Relaxed structures from a DFT study of the recoil ejection of N from the surface of bare NbN(100)

They can include metastable forms, forms that only their symmetry keeps from distorting, and reference structures, such as a clean host or a free molecule. Many lattices were held, and may come from another functional. Learned potentials proposed many of the starting structures, and made any amorphous part.

A slab (32 N and 32 Nb atoms), relaxed in r2SCAN with the first 32 atoms held:
64
Lattice="8.8053 0 0 0 8.8053 0 0 0 20.6" pbc="T T F"
N 0 0 2
Nb 2.201 0 2
N 4.403 0 2
Nb 6.604 0 2
Nb 0 2.201 2
N 2.201 2.201 2
Nb 4.403 2.201 2
N 6.604 2.201 2
N 0 4.403 2
Nb 2.201 4.403 2
N 4.403 4.403 2
Nb 6.604 4.403 2
Nb 0 6.604 2
N 2.201 6.604 2
Nb 4.403 6.604 2
N 6.604 6.604 2
Nb 0 0 4.201
N 2.201 0 4.201
Nb 4.403 0 4.201
N 6.604 0 4.201
N 0 2.201 4.201
Nb 2.201 2.201 4.201
N 4.403 2.201 4.201
Nb 6.604 2.201 4.201
Nb 0 4.403 4.201
N 2.201 4.403 4.201
Nb 4.403 4.403 4.201
N 6.604 4.403 4.201
N 0 6.604 4.201
Nb 2.201 6.604 4.201
N 4.403 6.604 4.201
Nb 6.604 6.604 4.201
N -0.001 -0.001 6.442
N 4.402 -0.001 6.442
N 2.201 2.201 6.442
N 6.603 2.201 6.442
N -0.001 4.402 6.442
N 4.402 4.402 6.442
N 2.201 6.603 6.442
N 6.603 6.603 6.442
Nb 2.201 0 6.606
Nb 6.603 0 6.606
Nb -0.001 2.201 6.606
Nb 4.402 2.201 6.606
Nb 2.201 4.402 6.606
Nb 6.603 4.402 6.606
Nb 0 6.603 6.606
Nb 4.402 6.604 6.606
Nb 0.001 0.001 8.561
Nb 4.403 0.001 8.561
Nb 2.202 2.202 8.561
Nb 6.605 2.202 8.561
Nb 0.001 4.403 8.561
Nb 4.403 4.403 8.561
Nb 2.202 6.604 8.561
Nb 6.604 6.604 8.561
N 2.202 0 8.911
N 6.604 0 8.911
N 0 2.202 8.911
N 4.403 2.202 8.911
N 2.202 4.403 8.911
N 6.604 4.403 8.911
N 0 6.604 8.911
N 4.403 6.604 8.911
